Relaxed crystal structures

NdRh2P (Cmcm), relaxed in r2SCAN:
{"group": "Cmcm", "cell": {"a": 3.992, "b": 17.843, "c": 3.992}, "sites": [["Nd", "4c", 0, 0.1012, 0.25], ["Rh", "4c", 0, 0.4527, 0.25], ["Rh", "4c", 0, 0.7506, 0.25], ["P", "4c", 0, 0.3247, 0.25]]}

PrThRh2 (Amm2), relaxed in r2SCAN:
{"group": "Amm2", "cell": {"a": 4.22, "b": 3.902, "c": 11.198}, "sites": [["Pr", "2a", 0, 0, 0], ["Th", "2b", 0.5, 0, 0.2725], ["Rh", "2a", 0, 0, 0.7324], ["Rh", "2b", 0.5, 0, 0.549]]}

NdRh2As (Cmcm), relaxed in r2SCAN:
{"group": "Cmcm", "cell": {"a": 4.05, "b": 18.395, "c": 4.059}, "sites": [["Nd", "4c", 0, 0.0985, 0.25], ["Rh", "4c", 0, 0.457, 0.25], ["Rh", "4c", 0, 0.7506, 0.25], ["As", "4c", 0, 0.3269, 0.25]]}

YPaRh2 (Fm-3m), relaxed in r2SCAN:
{"group": "Fm-3m", "cell": {"a": 6.863}, "sites": [["Y", "4a", 0, 0, 0], ["Pa", "4b", 0.5, 0.5, 0.5], ["Rh", "8c", 0.25, 0.25, 0.25]]}

PrRh2Pb (Pmma), relaxed in r2SCAN:
{"group": "Pmma", "cell": {"a": 5.597, "b": 4.382, "c": 7.134}, "sites": [["Pr", "2e", 0.25, 0, 0.257], ["Rh", "2b", 0, 0.5, 0], ["Rh", "2e", 0.25, 0, 0.8648], ["Pb", "2f", 0.25, 0.5, 0.6447]]}

PrRh2Pb (Fm-3m), relaxed in r2SCAN:
{"group": "Fm-3m", "cell": {"a": 6.855}, "sites": [["Pr", "4a", 0, 0, 0], ["Pb", "4b", 0.5, 0.5, 0.5], ["Rh", "8c", 0.25, 0.25, 0.25]]}

Rh2SnSb (Pmc21), relaxed in r2SCAN:
{"group": "Pmc2_1", "cell": {"a": 3.878, "b": 6.554, "c": 5.837}, "sites": [["Rh", "2a", 0, 0.0453, 0], ["Rh", "2b", 0.5, 0.4545, 0.0117], ["Sn", "2a", 0, 0.3392, 0.3052], ["Sb", "2b", 0.5, 0.1669, 0.703]]}
